Sr2NF (P-3m1)

Sr2NF was built from Ba2NF (P-3m1; itself a randomly generated crystal) by replacing Ba by Sr.

PBEsol: plane-wave DFT (GPAW), gave the structure
HSE06: hybrid DFT (VASP), at the PBEsol geometry
PBE+SOC: all-electron DFT (FLEUR), at the PBEsol geometry
PET-MAD-S 1.6: machine-learned potential, relaxed for itself

Computing times, on virtual CPUs of a shared server
Method | k-points | One run
PBEsol (GPAW) | 11×11×5 | 2.1 min on 2 CPUs
PBE+SOC (FLEUR) | 11×11×5 | not given
HSE06 (VASP) | 6×6×3 | not given
PET-MAD-S 1.6 | n/a | under 1 s on 1 CPU
One run is the wall time to compute the 4-atom cell from scratch, at fixed geometry with those k-points, plus any analysis of its bands, orbitals and charges, which differs between methods.

The crystal is trigonal (P-3m1). Its primitive cell in fractional coordinates:
a, b, c = 3.642, 3.642, 6.408 Å; α, β, γ = 90°, 90°, 120°
N 0 0 0.5
F 0 0 0
Sr 0.6667 0.3333 0.2806
Sr 0.3333 0.6667 0.7194

Sr has 3 F at 2.77 and 3 N at 2.53 Å.

Property | Method and value
Band gap (eV) | PBEsol gives 1.27, HSE06 gives 2.38, PBE+SOC gives 1.40
Formation energy (eV/atom) | PBEsol gives −1.840, PET-MAD-S 1.6 gives −2.029
Volume per atom (Å³) | PBEsol gives 18.40, PET-MAD-S 1.6 gives 18.96
Bulk modulus (GPa) | PET-MAD-S 1.6 gives 54
Harmonic-mean electron mass (m_e) | PBEsol gives 0.281, PBE+SOC gives 0.298
Shear modulus (GPa) | PET-MAD-S 1.6 gives 22
Highest TO phonon at Γ (cm⁻¹) | PBEsol gives 469, PET-MAD-S 1.6 gives 458

In PBEsol the gap is indirect; the valence edge is mainly N p; the conduction edge is mainly Sr s and N s.

At 0 K, PBEsol finds no imaginary vibration at the zone centre.